Relaxed surfaces of Sc3B4O (P63/mmc)

Miller indices refer to the conventional cell with roughly a = 3.1 Å, c = 19.3 Å. A slab's termination, or an adsorbate's site, needn't be the most stable one. Unless it was free, the lattice is the bulk crystal's, which may come from another functional.

A (0001) slab (8 B, 2 O and 6 Sc atoms), relaxed in r2SCAN with the first 8 atoms held:
16
Lattice="3.1313 0 0 -1.5656 2.7118 0 0 0 32.8889" pbc="T T F"
Sc 0 1.808 12.282
B 0 0 14.019
B 1.566 0.904 14.081
Sc 0 1.808 15.776
O 0 0 17.113
Sc 1.566 0.904 18.451
B 0 1.808 20.145
B 0 0 20.207
O 0 0 7.773
Sc 0 1.808 8.576
B 0 0 10.591
B 1.566 0.904 10.558
Sc 1.566 0.904 21.942
B 0 0 23.722
B 0 1.808 23.722
Sc 1.566 0.904 25.438

A (0001) slab (16 B, 4 O and 12 Sc atoms), relaxed in r2SCAN:
32
Lattice="3.1313 0 0 0 5.4235 0 0 0 34.2264" pbc="T T F"
O 0 5.411 7.753
Sc 1.566 0.823 8.688
Sc 0 3.697 8.78
B 0 1.801 10.53
B 1.566 2.687 10.45
B 1.566 4.535 10.495
B 0 0.016 10.608
Sc 1.566 0.903 12.288
Sc 0 3.612 12.262
B 1.566 2.711 14.014
B 0 5.421 14.033
B 0 1.807 14.09
B 1.566 4.52 14.08
Sc 1.566 0.904 15.781
Sc 0 3.613 15.769
O 1.566 2.713 17.105
O 0 5.422 17.122
Sc 0 1.808 18.445
Sc 1.566 4.522 18.457
B 1.566 0.905 20.136
B 0 3.616 20.146
B 0 0.001 20.212
B 1.566 2.714 20.193
Sc 0 1.808 21.938
Sc 1.566 4.524 21.965
B 1.566 2.696 23.619
B 1.566 0.911 23.697
B 0 3.6 23.732
B 0 0.025 23.776
Sc 1.566 4.438 25.447
Sc 0 1.889 25.538
O 1.566 2.724 26.474

A (10-15) slab (40 B, 10 O and 30 Sc atoms), relaxed in r2SCAN with the first 27 atoms held:
80
Lattice="3.1313 0 0 1.5656 23.6083 0 0 0 25.5566" pbc="T T F"
O 1.566 9.468 10.78
Sc 3.131 11.082 10.808
B 3.131 17.492 10.888
Sc 1.566 3.436 10.965
B 1.566 12.989 11.041
B 3.131 5.378 11.223
Sc 1.566 22.627 11.178
B 1.566 0.975 11.447
O 1.566 20.493 11.89
B 3.131 16.403 12.333
B 1.566 12.001 12.557
Sc 1.566 18.36 12.602
B 3.131 4.39 12.738
Sc 3.131 13.942 12.815
B 3.131 23.495 12.891
Sc 1.566 6.296 12.972
O 3.131 7.911 13
Sc 1.566 9.525 13.028
B 1.566 15.935 13.108
Sc 3.131 1.879 13.185
B 3.131 11.431 13.261
B 1.566 3.82 13.443
Sc 3.131 21.069 13.398
B 1.566 23.026 13.667
O 3.131 18.936 14.11
B 1.566 14.846 14.553
B 3.131 10.443 14.777
O 1.566 23.397 7.772
B 3.131 19.578 8.075
Sc 1.566 21.427 8.088
B 1.566 15.138 8.308
Sc 3.131 17.034 8.304
B 3.131 7.597 8.499
Sc 1.566 9.412 8.541
O 3.131 11.07 8.534
Sc 1.566 12.65 8.645
Sc 1.566 0.62 8.741
B 1.566 3.155 8.664
Sc 3.131 5.032 8.664
B 1.566 19.039 8.665
B 3.131 14.596 8.84
B 1.566 6.998 9.009
B 3.131 2.619 9.21
O 3.131 22.006 9.725
B 1.566 17.942 10.106
B 3.131 13.549 10.351
Sc 3.131 19.885 10.413
B 1.566 5.935 10.517
Sc 1.566 15.511 10.643
B 3.131 1.452 10.681
Sc 3.131 7.853 10.802
Sc 3.131 16.791 14.875
B 1.566 2.852 14.964
Sc 1.566 12.364 14.991
B 1.566 21.961 15.121
Sc 3.131 4.734 15.189
O 1.566 6.335 15.247
Sc 3.131 7.96 15.199
B 3.131 14.399 15.333
Sc 1.566 0.319 15.364
B 1.566 9.878 15.477
B 3.131 2.278 15.649
Sc 1.566 19.535 15.582
B 3.131 21.499 15.889
O 1.566 17.386 16.326
B 3.131 13.223 16.804
B 1.566 8.823 16.988
Sc 1.566 15.156 17.079
B 3.131 1.23 17.162
Sc 3.131 10.782 17.318
B 1.566 12.669 17.305
B 3.131 20.395 17.325
Sc 1.566 3.172 17.362
O 3.131 4.751 17.471
Sc 1.566 6.409 17.468
B 3.131 8.224 17.501
B 1.566 0.687 17.695
Sc 1.566 22.401 17.7
Sc 3.131 18.066 17.918
B 1.566 19.868 17.912

A (10-14) slab (40 B, 10 O and 30 Sc atoms), relaxed in r2SCAN:
80
Lattice="3.1313 0 0 0 22.1623 0 0 0 27.3875" pbc="T T F"
Sc 1.566 15.882 7.539
B 0 14.135 7.646
Sc 0 11.659 8.148
B 1.566 13.679 8.32
B 1.566 9.81 8.367
Sc 1.566 7.392 8.934
O 0 16.739 8.922
O 0 5.824 8.957
B 0 9.327 8.96
Sc 1.566 4.183 9.101
B 0 2.38 9.229
Sc 0 22.007 9.638
B 1.566 1.833 9.792
B 1.566 20.144 9.815
B 1.566 12.756 9.862
Sc 0 14.738 9.946
Sc 1.566 17.674 10.215
B 0 19.646 10.387
B 0 8.441 10.561
Sc 1.566 10.404 10.657
B 0 12.382 10.683
Sc 0 6.05 11.239
O 1.566 4.462 11.318
B 1.566 7.937 11.295
O 1.566 15.55 11.3
B 1.566 0.926 11.386
Sc 0 2.862 11.501
B 0 18.609 11.935
B 0 0.435 12.136
Sc 1.566 20.663 12.102
B 0 11.474 12.261
Sc 1.566 13.445 12.282
Sc 0 16.267 12.695
B 1.566 18.238 12.745
B 1.566 7.12 12.895
Sc 0 9.086 12.985
B 1.566 11.099 13.08
Sc 1.566 4.728 13.607
B 0 6.639 13.646
O 0 3.118 13.694
O 0 14.199 13.694
B 0 21.759 13.741
Sc 1.566 1.507 13.78
B 1.566 17.299 14.308
Sc 0 19.312 14.403
B 1.566 21.278 14.493
B 1.566 10.16 14.643
Sc 0 12.131 14.693
Sc 1.566 14.953 15.105
B 0 16.924 15.127
B 0 5.8 15.252
Sc 1.566 7.735 15.286
B 0 9.789 15.453
Sc 0 3.374 15.887
B 1.566 5.309 16.001
Sc 0 0.186 16.149
O 1.566 1.774 16.07
O 1.566 12.847 16.088
B 1.566 20.46 16.093
B 0 16.016 16.705
Sc 1.566 17.994 16.731
B 0 19.956 16.826
B 0 8.751 17.001
Sc 1.566 10.724 17.172
Sc 0 13.66 17.442
B 1.566 15.642 17.525
B 1.566 4.402 17.595
B 1.566 8.253 17.573
Sc 0 6.391 17.749
B 0 3.856 18.159
Sc 1.566 2.053 18.287
O 0 0.412 18.431
B 0 19.071 18.427
O 0 11.659 18.466
Sc 1.566 21.006 18.454
B 1.566 18.588 19.02
B 1.566 14.719 19.068
Sc 0 16.739 19.24
B 0 14.263 19.741
Sc 1.566 12.516 19.848

A (1 1 -2 12) slab (80 B, 20 O and 60 Sc atoms), relaxed in r2SCAN:
160
Lattice="5.4235 0 0 0 26.9534 0 0 0 25.3841" pbc="T T F"
Sc 1.942 1.007 7.498
Sc 3.482 14.484 7.498
Sc 1.848 5.711 7.637
Sc 3.576 19.188 7.637
B 1.048 3.238 7.726
B 2.661 3.284 7.708
O 2.58 12.419 7.703
B 4.375 16.714 7.726
B 2.763 16.761 7.708
O 2.843 25.895 7.703
B 2.678 8.046 7.912
B 1.03 8.052 7.948
Sc 1.852 10.339 7.89
B 2.745 21.523 7.912
B 4.393 21.529 7.948
Sc 3.571 23.816 7.89
B 0.014 2.143 8.568
B 3.674 2.174 8.617
Sc 0.91 13.27 8.643
B 5.409 15.619 8.568
B 1.749 15.651 8.617
Sc 4.513 26.747 8.643
Sc 4.549 4.544 8.695
Sc 0.875 18.021 8.695
B 0.035 6.894 8.821
O 0.073 11.209 8.775
B 5.389 20.371 8.821
O 5.35 24.686 8.775
B 3.649 6.937 8.862
Sc 4.577 9.211 8.859
B 1.775 20.414 8.862
Sc 0.847 22.688 8.859
B 0.942 1.066 9.747
Sc 3.614 12.255 9.659
B 4.482 14.542 9.747
Sc 1.81 25.731 9.659
B 2.74 1.129 9.81
B 2.683 14.606 9.81
Sc 1.837 3.475 9.946
O 2.727 10.239 9.868
Sc 3.587 16.952 9.946
O 2.696 23.715 9.868
B 0.931 5.842 10.003
B 2.742 5.803 9.965
B 2.681 19.28 9.965
B 4.493 19.319 10.003
Sc 1.816 8.16 10.166
Sc 3.607 21.636 10.166
Sc 0.896 11.161 10.846
Sc 4.528 24.638 10.846
B 0.028 0.019 10.92
B 1.788 13.452 10.872
B 5.395 13.496 10.92
B 3.635 26.928 10.872
Sc 4.55 2.363 10.971
O 5.41 9.104 10.986
Sc 0.874 15.839 10.971
O 0.013 22.581 10.986
B 0.016 4.699 11.072
B 3.644 4.743 11.113
B 1.78 18.219 11.113
B 5.407 18.176 11.072
Sc 4.541 7.046 11.153
Sc 0.883 20.522 11.153
Sc 3.609 10.069 11.952
B 2.702 12.426 12.047
B 4.493 12.379 12.005
Sc 1.815 23.546 11.952
B 0.931 25.856 12.005
B 2.722 25.902 12.047
Sc 1.831 1.281 12.129
Sc 3.592 14.758 12.129
B 2.739 3.625 12.229
O 2.73 8.028 12.153
B 2.685 17.102 12.229
O 2.694 21.505 12.153
B 0.918 3.667 12.267
Sc 1.823 5.96 12.308
B 4.505 17.143 12.267
Sc 3.6 19.437 12.308
Sc 0.889 8.989 13.076
B 1.793 11.282 13.117
Sc 4.535 22.465 13.076
B 3.63 24.759 13.117
O 5.405 6.921 13.231
B 5.397 11.324 13.155
O 0.018 20.398 13.231
B 0.027 24.801 13.155
Sc 4.543 0.191 13.255
B 0.01 2.523 13.337
Sc 0.88 13.668 13.255
B 5.414 16 13.337
B 3.643 2.569 13.379
Sc 4.526 4.879 13.432
B 1.781 16.046 13.379
Sc 0.897 18.356 13.432
Sc 3.595 7.903 14.231
Sc 1.829 21.38 14.231
B 2.696 10.25 14.312
B 4.492 10.206 14.271
B 0.932 23.683 14.271
B 2.728 23.727 14.312
O 2.725 5.845 14.398
Sc 3.585 12.586 14.413
O 2.699 19.322 14.398
Sc 1.838 26.063 14.413
B 0.924 1.497 14.512
B 2.74 1.453 14.464
Sc 1.816 3.788 14.538
B 2.683 14.93 14.464
B 4.5 14.974 14.512
Sc 3.607 17.265 14.538
Sc 0.895 6.789 15.218
Sc 4.528 20.266 15.218
B 1.781 9.107 15.381
B 5.393 9.146 15.419
Sc 0.875 11.474 15.438
B 0.031 22.622 15.419
B 3.643 22.583 15.381
Sc 4.548 24.95 15.438
O 5.408 4.71 15.516
O 0.016 18.187 15.516
B 0.029 0.343 15.574
B 3.653 0.407 15.637
B 5.395 13.82 15.574
B 1.77 13.883 15.637
Sc 4.521 2.694 15.725
Sc 0.902 16.171 15.725
Sc 3.559 5.738 16.526
B 4.486 8.012 16.522
Sc 1.865 19.215 16.526
B 0.937 21.488 16.522
O 2.638 3.74 16.609
B 2.677 8.055 16.563
O 2.785 17.217 16.609
B 2.746 21.532 16.563
Sc 1.801 1.679 16.741
Sc 3.586 10.405 16.689
Sc 3.622 15.156 16.741
Sc 1.837 23.881 16.689
B 2.697 12.806 16.816
B 4.461 12.775 16.767
B 0.962 26.252 16.767
B 2.726 26.283 16.816
B 1.681 6.897 17.436
B 3.742 20.373 17.436
Sc 0.859 4.61 17.494
B 0.033 6.902 17.473
Sc 4.564 18.087 17.494
B 5.39 20.379 17.473
O 0.132 2.53 17.681
Sc 0.864 9.238 17.747
B 0.051 11.665 17.676
B 1.664 11.711 17.658
O 5.292 16.007 17.681
Sc 4.559 22.715 17.747
B 5.372 25.142 17.676
B 3.76 25.188 17.658
Sc 4.653 0.465 17.886
Sc 0.77 13.942 17.886
